Relaxed structures from a DFT study of interstitial Au in Si (Fd-3m)

They can include metastable forms and reference structures, such as a clean host or a free molecule. Learned potentials proposed many of the starting structures, and made any amorphous part.

A periodic cell (AuSi256, charge +1), relaxed in HSE06:
257
Lattice="-10.8781 10.8781 10.8781 10.8781 -10.8781 10.8781 10.8781 10.8781 -10.8781" pbc="T T T"
Si 9.433 6.745 -6.715
Si 12.298 9.455 -6.627
Si 10.878 5.418 -5.418
Si 8.123 8.177 -5.404
Si 6.78 6.794 -4.061
Si 12.237 6.778 -4.058
Si 9.508 9.518 -4.053
Si 6.803 12.237 -4.084
Si 4.08 14.961 -4.075
Si 10.878 2.71 -2.71
Si 8.16 5.438 -2.717
Si 13.601 5.425 -2.704
Si 5.429 8.162 -2.71
Si 10.881 8.156 -2.712
Si 2.716 10.878 -2.719
Si 8.149 10.884 -2.706
Si 5.443 13.599 -2.724
Si 2.719 16.322 -2.715
Si 9.517 1.355 -1.353
Si 6.801 4.08 -1.358
Si 12.237 4.07 -1.351
Si 4.073 6.803 -1.354
Si 9.52 6.795 -1.356
Si 1.358 9.52 -1.359
Si 6.795 9.518 -1.353
Si 4.085 12.233 -1.366
Si 2.803 2.773 -0.084
Si 10.878 -0.002 0.002
Si 8.161 2.723 0.003
Si 13.598 2.713 0.004
Si 0.003 5.447 -0.002
Si 10.88 5.437 0.003
Si 5.452 5.455 -0.003
Si 2.716 8.163 0.003
Si 8.164 8.163 -0.001
Si 0.001 10.877 0.002
Si 5.438 10.878 0.003
Si 2.725 13.589 -0.006
Si 1.422 1.532 1.297
Si 4.122 -1.358 1.362
Si 14.95 -1.357 1.362
Si 6.806 1.361 1.364
Si 12.237 1.357 1.361
Si 17.65 1.369 1.36
Si 4.1 4.101 1.36
Si 9.521 4.081 1.363
Si 14.951 4.083 1.359
Si 1.357 6.805 1.362
Si 6.808 6.808 1.36
Si 12.236 6.8 1.361
Si -1.358 9.519 1.361
Si 4.078 9.52 1.361
Si 9.52 9.52 1.36
Si 1.363 12.235 1.356
Si 6.799 12.235 1.36
Si -1.362 14.949 1.364
Si 4.088 14.944 1.354
Si 1.357 17.634 1.363
Au 0.678 -0.679 2.041
Si 10.878 -2.718 2.718
Si 8.165 -0.003 2.717
Si 13.595 0.004 2.723
Si 18.993 -0.003 2.717
Si 5.46 2.74 2.719
Si 10.879 2.718 2.719
Si 16.303 2.728 2.726
Si 0.002 2.762 2.717
Si 2.721 5.447 2.716
Si 8.167 5.448 2.719
Si 13.595 5.44 2.719
Si -0.004 8.161 2.724
Si 5.44 8.161 2.717
Si 10.879 8.16 2.719
Si -2.719 10.876 2.719
Si 2.717 10.877 2.718
Si 8.159 10.877 2.718
Si 0.002 13.591 2.717
Si 5.442 13.591 2.72
Si 2.729 16.291 2.719
Si 2.89 0.062 2.78
Si -0.062 18.864 2.783
Si 9.517 -4.073 4.075
Si 6.806 -1.356 4.081
Si 12.237 -1.358 4.077
Si 17.65 -1.36 4.089
Si -1.336 1.336 4.055
Si 9.522 1.356 4.076
Si 14.949 1.366 4.085
Si -4.075 4.074 4.079
Si 1.359 4.105 4.089
Si 6.814 4.093 4.083
Si 12.237 4.078 4.077
Si -1.366 6.807 4.086
Si 4.082 6.802 4.077
Si 9.522 6.805 4.08
Si -4.079 9.518 4.077
Si 1.358 9.519 4.077
Si 6.797 9.521 4.076
Si -1.357 12.233 4.076
Si 4.072 12.239 4.075
Si 1.355 14.949 4.081
Si 4.131 1.443 4.163
Si 10.878 -5.43 5.43
Si 8.161 -2.717 5.443
Si 13.598 -2.716 5.433
Si 10.879 -0.001 5.438
Si 16.304 0.006 5.448
Si -2.705 2.704 5.424
Si 8.163 2.714 5.434
Si 13.593 2.725 5.445
Si -5.435 5.435 5.44
Si 5.439 5.442 5.438
Si 10.877 5.436 5.433
Si -0.007 5.452 5.448
Si -2.726 8.163 5.445
Si 2.715 8.157 5.433
Si 8.155 8.161 5.436
Si 0.001 10.876 5.438
Si 5.429 10.877 5.43
Si -2.714 13.593 5.434
Si 2.716 13.594 5.442
Si 2.804 -2.804 5.492
Si 0.002 -0.003 5.482
Si 5.46 -0.001 5.46
Si 2.7 2.754 5.474
Si 6.801 -4.078 6.799
Si 12.237 -4.07 6.789
Si 4.1 -1.36 6.82
Si 9.521 -1.357 6.801
Si 14.951 -1.36 6.802
Si 1.359 1.369 6.825
Si 6.814 1.363 6.813
Si 12.237 1.357 6.798
Si -1.36 4.074 6.794
Si 4.083 4.097 6.817
Si 9.522 4.07 6.789
Si -4.084 6.797 6.803
Si 1.36 6.805 6.802
Si 6.798 6.8 6.796
Si 12.244 6.79 6.786
Si -1.358 9.518 6.798
Si 4.07 9.519 6.789
Si 9.516 9.522 6.791
Si -4.07 12.234 6.789
Si 1.356 12.235 6.801
Si 6.785 12.241 6.783
Si -1.363 14.941 6.813
Si 4.077 14.954 6.799
Si 10.878 -8.138 8.137
Si 13.601 -5.424 8.145
Si 8.154 5.421 8.141
Si 10.878 8.149 8.132
Si 5.423 8.155 8.145
Si 8.137 10.877 8.137
Si -5.422 13.602 8.141
Si 8.16 -5.436 8.158
Si 5.452 -2.723 8.175
Si 10.88 -2.717 8.157
Si 2.721 -0.004 8.167
Si 8.167 -0.001 8.168
Si -0.007 2.728 8.172
Si 5.439 2.718 8.162
Si 10.877 2.713 8.155
Si -2.721 5.435 8.154
Si 2.715 5.448 8.168
Si -5.445 8.159 8.164
Si 0 8.161 8.16
Si -2.714 10.878 8.155
Si 2.716 10.875 8.157
Si 5.436 13.596 8.158
Si 9.434 -9.435 9.465
Si 6.781 -6.781 9.514
Si 12.237 -6.778 9.497
Si 4.073 -4.074 9.523
Si 9.52 -4.076 9.515
Si 1.357 -1.357 9.525
Si 6.808 -1.359 9.528
Si -1.366 1.366 9.526
Si 4.082 1.357 9.522
Si 9.522 1.361 9.525
Si -4.084 4.083 9.517
Si 1.36 4.082 9.525
Si 6.798 4.076 9.52
Si 12.244 4.066 9.51
Si -6.814 6.813 9.533
Si -1.356 6.792 9.512
Si 4.074 6.804 9.524
Si 9.537 6.764 9.484
Si -4.067 9.512 9.51
Si 1.358 9.519 9.519
Si 6.777 9.518 9.497
Si -6.765 12.219 9.484
Si 4.075 12.235 9.515
Si 8.105 8.074 10.794
Si 8.123 -8.124 10.897
Si 5.429 -5.43 10.882
Si 2.716 -2.716 10.882
Si 8.164 -2.721 10.882
Si -0.004 0.004 10.88
Si 5.44 -0.003 10.881
Si -2.726 2.725 10.883
Si 2.715 2.713 10.877
Si 8.155 2.716 10.881
Si -5.445 5.444 10.878
Si 0 5.44 10.881
Si 5.423 5.425 10.875
Si 10.878 5.413 10.869
Si -8.183 8.182 10.902
Si -2.712 8.152 10.872
Si 2.715 8.162 10.882
Si -5.413 10.877 10.868
Si 5.431 10.874 10.876
Si 9.508 -6.773 12.238
Si 6.795 -4.073 12.237
Si 4.078 -1.359 12.239
Si 1.358 1.357 12.239
Si 6.796 1.357 12.241
Si -1.358 4.078 12.238
Si 4.07 4.07 12.239
Si -4.067 6.79 12.232
Si 1.358 6.8 12.239
Si 6.777 6.778 12.238
Si -1.358 9.514 12.234
Si 9.346 9.456 12.176
Si 8.15 -5.426 13.604
Si 5.438 -2.717 13.597
Si 2.717 -0.002 13.597
Si 0 2.718 13.596
Si 5.429 2.71 13.597
Si -2.714 5.436 13.598
Si 2.716 5.437 13.595
Si 8.137 5.417 13.597
Si -5.413 8.149 13.597
Si 5.431 8.156 13.594
Si -6.765 6.764 14.938
Si 4.085 -4.086 14.953
Si 1.363 -1.364 14.955
Si -1.357 1.356 14.953
Si 4.072 1.355 14.959
Si -4.07 4.07 14.953
Si 1.356 4.081 14.955
Si 6.784 4.063 14.961
Si 4.075 6.795 14.955
Si 2.725 -2.726 16.309
Si 0.002 -0.003 16.311
Si 5.442 0 16.311
Si -2.714 2.714 16.313
Si 2.716 2.723 16.314
Si -5.422 5.421 16.322
Si 5.436 5.438 16.316
Si 4.088 -1.366 17.664
Si 1.355 1.361 17.669
Si -1.364 4.093 17.661
Si 4.077 4.079 17.674
Si 2.729 -0.001 19.01
Si 1.357 -1.358 20.354
Si -0.062 0.062 21.585

A periodic cell (AuSi256, charge +1), relaxed in DD-r2SCAN (8.5% exact exchange):
257
Lattice="-10.8755 10.8755 10.8755 10.8755 -10.8755 10.8755 10.8755 10.8755 -10.8755" pbc="T T T"
Si 9.434 6.746 -6.716
Si 10.875 5.417 -5.417
Si 8.123 8.175 -5.404
Si 9.512 4.063 -4.065
Si 6.779 6.793 -4.061
Si 12.234 6.777 -4.057
Si 9.505 9.516 -4.052
Si 6.801 12.234 -4.082
Si 4.079 14.957 -4.075
Si 10.875 2.71 -2.709
Si 16.31 2.717 -2.719
Si 8.158 5.437 -2.716
Si 13.597 5.425 -2.703
Si 5.428 8.161 -2.709
Si 10.879 8.155 -2.711
Si 2.716 10.875 -2.718
Si 8.147 10.882 -2.705
Si 5.441 13.595 -2.722
Si 2.718 16.317 -2.714
Si 9.514 1.355 -1.353
Si 6.799 4.079 -1.358
Si 12.234 4.069 -1.35
Si 4.072 6.802 -1.354
Si 9.518 6.794 -1.356
Si 1.358 9.518 -1.358
Si 6.793 9.516 -1.353
Si 4.084 12.23 -1.365
Si 2.799 2.77 -0.081
Si 10.876 -0.001 0.002
Si 8.159 2.722 0.003
Si 13.595 2.713 0.004
Si 0.003 5.446 -0.002
Si 10.878 5.436 0.003
Si 5.45 5.453 -0.003
Si 2.715 8.161 0.003
Si 8.162 8.16 -0.001
Si 0.001 10.875 0.002
Si 5.436 10.875 0.003
Si 2.724 13.586 -0.006
Si 1.418 1.53 1.301
Si 4.121 -1.359 1.36
Si 14.947 -1.357 1.362
Si 6.804 1.361 1.364
Si 12.234 1.357 1.361
Si 17.646 1.37 1.36
Si 4.098 4.099 1.36
Si 9.518 4.08 1.362
Si 14.947 4.082 1.359
Si 1.356 6.804 1.362
Si 6.806 6.806 1.36
Si 12.233 6.798 1.361
Si -1.358 9.517 1.361
Si 4.077 9.518 1.361
Si 9.518 9.517 1.36
Si 1.362 12.233 1.356
Si 6.798 12.232 1.36
Si -1.362 14.946 1.364
Si 4.086 14.94 1.353
Si 1.358 17.629 1.36
Au 0.68 -0.681 2.038
Si 10.876 -2.717 2.718
Si 8.163 -0.002 2.717
Si 13.592 0.004 2.723
Si 18.988 -0.001 2.718
Si 5.458 2.739 2.719
Si 10.876 2.718 2.718
Si 16.299 2.728 2.725
Si 0 2.763 2.719
Si 2.72 5.446 2.715
Si 8.165 5.447 2.719
Si 13.591 5.439 2.719
Si -0.004 8.159 2.723
Si 5.439 8.159 2.716
Si 10.876 8.159 2.718
Si -2.719 10.874 2.718
Si 2.716 10.875 2.718
Si 8.157 10.874 2.718
Si 0.002 13.588 2.717
Si 5.441 13.588 2.72
Si 2.728 16.287 2.719
Si 2.889 0.059 2.779
Si -0.06 18.861 2.778
Si 9.514 -4.072 4.075
Si 6.804 -1.356 4.081
Si 12.234 -1.358 4.076
Si 17.646 -1.359 4.089
Si -1.339 1.338 4.058
Si 9.52 1.356 4.075
Si 14.945 1.365 4.084
Si -4.075 4.074 4.078
Si 1.359 4.105 4.089
Si 6.812 4.091 4.082
Si 12.234 4.077 4.076
Si -1.366 6.805 4.084
Si 4.081 6.8 4.076
Si 9.519 6.803 4.08
Si -4.078 9.516 4.076
Si 1.357 9.517 4.077
Si 6.795 9.519 4.076
Si -1.357 12.231 4.075
Si 4.072 12.236 4.075
Si 1.355 14.946 4.081
Si 1.418 -1.418 4.249
Si 4.129 1.44 4.16
Si 10.875 -5.429 5.429
Si 16.31 -5.438 5.437
Si 8.159 -2.717 5.441
Si 13.595 -2.715 5.432
Si 10.876 -0.001 5.437
Si 16.299 0.006 5.447
Si -2.707 2.706 5.425
Si 8.161 2.714 5.433
Si 13.589 2.725 5.444
Si -5.435 5.434 5.439
Si 5.438 5.44 5.436
Si 10.874 5.434 5.432
Si -0.007 5.451 5.447
Si -2.725 8.161 5.444
Si 2.714 8.156 5.432
Si 8.153 8.159 5.435
Si 0 10.874 5.437
Si 5.428 10.875 5.429
Si -2.714 13.59 5.433
Si 2.716 13.591 5.441
Si 2.8 -2.8 5.489
Si 0 -0.001 5.482
Si 5.458 0 5.459
Si 2.7 2.752 5.471
Si 9.512 -6.784 6.782
Si 6.799 -4.077 6.798
Si 12.234 -4.07 6.788
Si 4.099 -1.359 6.818
Si 9.518 -1.357 6.799
Si 14.947 -1.36 6.801
Si 1.359 1.37 6.824
Si 6.812 1.363 6.811
Si 12.234 1.357 6.796
Si -1.36 4.074 6.793
Si 4.082 4.095 6.815
Si 9.52 4.069 6.788
Si -4.083 6.796 6.801
Si 1.359 6.804 6.801
Si 6.796 6.799 6.795
Si 12.241 6.788 6.784
Si -1.357 9.516 6.796
Si 4.069 9.517 6.788
Si 9.513 9.52 6.79
Si -4.07 12.231 6.788
Si 1.356 12.232 6.799
Si 6.783 12.238 6.782
Si 4.076 14.951 6.798
Si 10.875 -8.136 8.136
Si 13.597 -5.423 8.144
Si 8.152 5.421 8.14
Si 10.875 8.146 8.13
Si 5.422 8.153 8.144
Si 8.135 10.875 8.136
Si -5.421 13.599 8.14
Si 8.158 -5.435 8.156
Si 5.45 -2.722 8.172
Si 10.878 -2.716 8.155
Si 2.72 -0.004 8.165
Si 8.165 -0.001 8.166
Si -0.007 2.728 8.17
Si 5.438 2.717 8.16
Si 10.874 2.712 8.153
Si -2.721 5.434 8.153
Si 2.714 5.447 8.166
Si -5.443 8.157 8.161
Si 0 8.159 8.158
Si -2.713 10.876 8.153
Si 2.715 10.873 8.155
Si 9.434 -9.435 9.465
Si 6.779 -6.78 9.512
Si 12.234 -6.777 9.496
Si 4.072 -4.073 9.521
Si 9.518 -4.075 9.513
Si 1.356 -1.357 9.523
Si 6.806 -1.359 9.525
Si -1.366 1.365 9.524
Si 4.081 1.357 9.52
Si 9.519 1.36 9.522
Si -4.082 4.082 9.515
Si 1.359 4.082 9.523
Si 6.796 4.075 9.518
Si 12.241 4.065 9.508
Si -6.811 6.81 9.529
Si -1.356 6.791 9.511
Si 4.073 6.802 9.522
Si 9.534 6.764 9.483
Si -4.066 9.51 9.508
Si 1.357 9.517 9.517
Si 6.776 9.516 9.496
Si -6.765 12.216 9.483
Si 4.074 12.232 9.513
Si 8.105 8.075 10.795
Si 8.123 -8.123 10.894
Si 5.428 -5.429 10.88
Si 2.715 -2.716 10.88
Si 8.162 -2.72 10.88
Si -0.004 0.004 10.878
Si 5.439 -0.003 10.879
Si -2.725 2.725 10.88
Si 2.714 2.713 10.875
Si 8.153 2.715 10.878
Si -5.443 5.442 10.876
Si 0 5.439 10.878
Si 5.422 5.424 10.872
Si 10.875 5.411 10.866
Si -8.178 8.177 10.897
Si -2.712 8.151 10.87
Si 2.714 8.16 10.879
Si -5.412 10.875 10.866
Si 5.429 10.872 10.874
Si 9.505 -6.771 12.235
Si 6.793 -4.072 12.235
Si 4.077 -1.358 12.237
Si 1.357 1.357 12.236
Si 6.795 1.357 12.238
Si -1.357 4.077 12.236
Si 4.069 4.069 12.236
Si -4.066 6.788 12.229
Si 1.357 6.798 12.236
Si 6.776 6.776 12.235
Si -1.358 9.512 12.232
Si 9.345 9.457 12.176
Si 8.147 -5.425 13.601
Si 5.436 -2.716 13.594
Si 2.716 -0.001 13.594
Si 0 2.718 13.593
Si 5.428 2.71 13.594
Si -2.713 5.434 13.595
Si 2.715 5.436 13.592
Si 8.135 5.417 13.595
Si -5.412 8.146 13.594
Si 5.429 8.154 13.591
Si 4.083 -4.084 14.95
Si -1.357 1.356 14.95
Si -4.07 4.069 14.95
Si -6.764 6.764 14.936
Si 1.362 -1.363 14.952
Si 4.072 1.355 14.955
Si 1.356 4.08 14.951
Si 6.783 4.063 14.958
Si 4.074 6.794 14.952
Si 2.724 -2.725 16.306
Si 0.002 -0.002 16.307
Si 5.441 0 16.307
Si -2.714 2.714 16.309
Si 2.716 2.722 16.31
Si -5.421 5.421 16.318
Si 4.086 -1.366 17.66
Si 1.355 1.361 17.665
Si 4.076 4.079 17.67
Si 2.728 0 19.006
Si 1.358 -1.359 20.348
Si -0.06 0.059 21.581

A periodic cell (AuSi256, charge +1), relaxed in r2SCAN:
257
Lattice="-10.8885 10.8885 10.8885 10.8885 -10.8885 10.8885 10.8885 10.8885 -10.8885" pbc="T T T"
Si 9.445 6.754 -6.724
Si 10.888 5.423 -5.423
Si 8.132 8.185 -5.41
Si 9.523 4.068 -4.07
Si 6.787 6.801 -4.066
Si 12.249 6.784 -4.062
Si 9.516 9.528 -4.056
Si 6.809 12.249 -4.087
Si 4.084 14.975 -4.079
Si 10.888 2.713 -2.713
Si 16.329 2.72 -2.722
Si 8.167 5.444 -2.719
Si 13.614 5.431 -2.706
Si 5.434 8.17 -2.713
Si 10.892 8.164 -2.714
Si 2.719 10.888 -2.721
Si 8.157 10.895 -2.708
Si 5.447 13.612 -2.725
Si 2.721 16.337 -2.718
Si 9.526 1.357 -1.355
Si 6.808 4.084 -1.359
Si 12.248 4.074 -1.352
Si 4.077 6.81 -1.356
Si 9.529 6.802 -1.357
Si 1.359 9.529 -1.36
Si 6.801 9.527 -1.354
Si 4.088 12.245 -1.367
Si 2.803 2.773 -0.081
Si 10.888 -0.001 0.002
Si 8.169 2.725 0.003
Si 13.611 2.716 0.004
Si 10.891 5.442 0.003
Si 0.003 5.452 -0.002
Si 5.457 5.46 -0.003
Si 2.718 8.171 0.003
Si 8.172 8.17 -0.001
Si 0.001 10.888 0.002
Si 5.443 10.888 0.003
Si 2.727 13.602 -0.006
Si 1.419 1.532 1.302
Si 4.127 -1.361 1.362
Si 14.964 -1.359 1.364
Si 6.813 1.363 1.365
Si 12.248 1.359 1.363
Si 17.666 1.371 1.362
Si 4.103 4.104 1.361
Si 9.53 4.085 1.364
Si 14.964 4.087 1.361
Si 1.358 6.812 1.364
Si 6.814 6.814 1.362
Si 12.248 6.806 1.363
Si -1.36 9.528 1.363
Si 4.081 9.529 1.362
Si 9.529 9.529 1.362
Si 1.364 12.247 1.358
Si 6.806 12.247 1.362
Si -1.364 14.964 1.365
Si 4.091 14.958 1.355
Si 1.36 17.649 1.362
Au 0.68 -0.681 2.042
Si 10.888 -2.72 2.721
Si 8.172 -0.002 2.72
Si 13.608 0.004 2.726
Si 19.01 -0.001 2.722
Si 5.465 2.743 2.722
Si 10.889 2.721 2.721
Si 16.319 2.731 2.729
Si 0 2.766 2.722
Si 13.607 5.445 2.722
Si 2.724 5.452 2.719
Si 8.175 5.453 2.722
Si -0.004 8.168 2.726
Si 5.445 8.169 2.72
Si 10.889 8.168 2.722
Si -2.722 10.887 2.721
Si 2.719 10.888 2.721
Si 8.167 10.887 2.721
Si 0.002 13.604 2.72
Si 5.447 13.604 2.723
Si 2.732 16.306 2.722
Si 2.893 0.059 2.781
Si -0.06 18.883 2.781
Si 9.526 -4.077 4.08
Si 6.813 -1.357 4.085
Si 12.248 -1.36 4.081
Si 17.666 -1.361 4.094
Si -1.341 1.34 4.062
Si 9.531 1.358 4.08
Si 14.963 1.367 4.089
Si -4.08 4.079 4.083
Si 1.36 4.11 4.094
Si 6.82 4.096 4.087
Si 12.249 4.082 4.081
Si -1.368 6.813 4.089
Si 4.086 6.808 4.081
Si 9.531 6.811 4.084
Si -4.083 9.528 4.081
Si 1.359 9.528 4.081
Si 6.803 9.53 4.081
Si -1.358 12.245 4.08
Si 4.076 12.25 4.08
Si 1.357 14.964 4.086
Si 4.134 1.442 4.165
Si 1.419 -1.42 4.255
Si 10.888 -5.435 5.436
Si 16.329 -5.445 5.443
Si 8.169 -2.72 5.448
Si 13.611 -2.718 5.438
Si 10.889 -0.001 5.443
Si -2.71 2.709 5.432
Si 8.17 2.717 5.439
Si -5.441 5.441 5.446
Si 5.444 5.447 5.443
Si 10.887 5.441 5.438
Si 2.718 8.165 5.438
Si 8.162 8.169 5.441
Si 0 10.887 5.443
Si 5.434 10.888 5.436
Si -2.718 13.606 5.439
Si 2.719 13.607 5.448
Si 2.803 -2.804 5.496
Si 0 -0.001 5.489
Si 5.464 0 5.465
Si 16.319 0.006 5.453
Si 13.605 2.728 5.45
Si 2.703 2.756 5.478
Si -0.007 5.458 5.453
Si -2.729 8.171 5.45
Si 9.523 -6.792 6.79
Si 6.807 -4.082 6.806
Si 12.248 -4.074 6.796
Si 4.103 -1.361 6.826
Si 9.53 -1.358 6.807
Si 14.964 -1.362 6.809
Si 1.36 1.371 6.832
Si 6.82 1.364 6.819
Si 12.249 1.358 6.804
Si -1.361 4.079 6.801
Si 4.087 4.1 6.823
Si 9.531 4.074 6.796
Si -4.087 6.804 6.809
Si 1.361 6.812 6.809
Si 6.804 6.807 6.803
Si 12.255 6.796 6.792
Si -1.359 9.528 6.804
Si 4.074 9.528 6.796
Si 9.525 9.531 6.798
Si -4.075 12.245 6.796
Si 1.358 12.247 6.807
Si 6.791 12.253 6.79
Si 4.081 14.969 6.806
Si 10.888 -8.146 8.146
Si 8.161 5.427 8.149
Si 10.888 8.156 8.14
Si 8.145 10.888 8.146
Si -5.428 13.615 8.149
Si 8.167 -5.441 8.166
Si 13.614 -5.429 8.153
Si 5.457 -2.726 8.182
Si 10.891 -2.719 8.165
Si 2.724 -0.004 8.174
Si 8.174 -0.001 8.176
Si -0.007 2.731 8.18
Si 5.444 2.72 8.169
Si 10.887 2.715 8.163
Si -2.724 5.441 8.163
Si 2.717 5.453 8.176
Si -5.449 8.167 8.171
Si 0 8.169 8.168
Si 5.428 8.163 8.153
Si -2.716 10.889 8.163
Si 2.719 10.886 8.165
Si 9.445 -9.446 9.476
Si 6.787 -6.788 9.523
Si 12.249 -6.785 9.507
Si 4.077 -4.078 9.532
Si 9.529 -4.08 9.524
Si 1.358 -1.359 9.534
Si 6.814 -1.361 9.536
Si -1.368 1.367 9.536
Si 4.086 1.358 9.531
Si 9.531 1.362 9.534
Si -4.087 4.087 9.527
Si 1.361 4.087 9.534
Si 6.804 4.08 9.529
Si 12.255 4.07 9.519
Si -6.819 6.818 9.541
Si -1.357 6.799 9.522
Si 4.078 6.81 9.533
Si 9.545 6.772 9.494
Si -4.07 9.521 9.519
Si 1.359 9.528 9.529
Si 6.784 9.527 9.507
Si -6.772 12.231 9.494
Si 4.079 12.247 9.524
Si 8.114 8.085 10.807
Si 8.132 -8.133 10.907
Si 5.434 -5.435 10.893
Si 2.718 -2.719 10.893
Si 8.172 -2.723 10.893
Si -0.004 0.004 10.891
Si 5.445 -0.003 10.891
Si -2.729 2.728 10.893
Si 2.718 2.716 10.888
Si 8.162 2.719 10.891
Si -5.449 5.448 10.889
Si 0 5.445 10.891
Si 5.428 5.431 10.885
Si 10.888 5.417 10.878
Si -8.188 8.187 10.91
Si -2.715 8.16 10.883
Si 2.717 8.169 10.892
Si -5.418 10.888 10.878
Si 5.436 10.885 10.887
Si 6.801 -4.077 12.249
Si -4.07 6.796 12.244
Si 6.784 6.784 12.25
Si -1.359 9.524 12.246
Si 9.355 9.468 12.191
Si 9.516 -6.779 12.25
Si 4.081 -1.36 12.251
Si 1.359 1.359 12.25
Si 6.803 1.358 12.252
Si -1.359 4.082 12.25
Si 4.074 4.074 12.25
Si 1.359 6.806 12.251
Si 8.157 -5.431 13.617
Si 5.443 -2.72 13.61
Si 2.719 -0.001 13.61
Si 0 2.721 13.609
Si 5.434 2.713 13.61
Si -2.716 5.441 13.611
Si 2.719 5.442 13.608
Si 8.145 5.423 13.611
Si -5.418 8.156 13.611
Si 5.436 8.164 13.607
Si 4.088 -4.089 14.967
Si 1.364 -1.365 14.97
Si -1.358 1.358 14.968
Si 4.076 1.357 14.973
Si -4.075 4.074 14.968
Si 1.358 4.085 14.969
Si 6.791 4.068 14.975
Si -6.772 6.772 14.953
Si 4.079 6.802 14.969
Si 2.727 -2.728 16.325
Si 0.002 -0.002 16.326
Si 5.447 0 16.326
Si -2.718 2.717 16.328
Si 2.719 2.725 16.33
Si -5.428 5.427 16.337
Si 4.091 -1.367 17.681
Si 1.357 1.363 17.686
Si 4.081 4.084 17.691
Si 2.732 0 19.028
Si 1.36 -1.361 20.372
Si -0.06 0.059 21.606
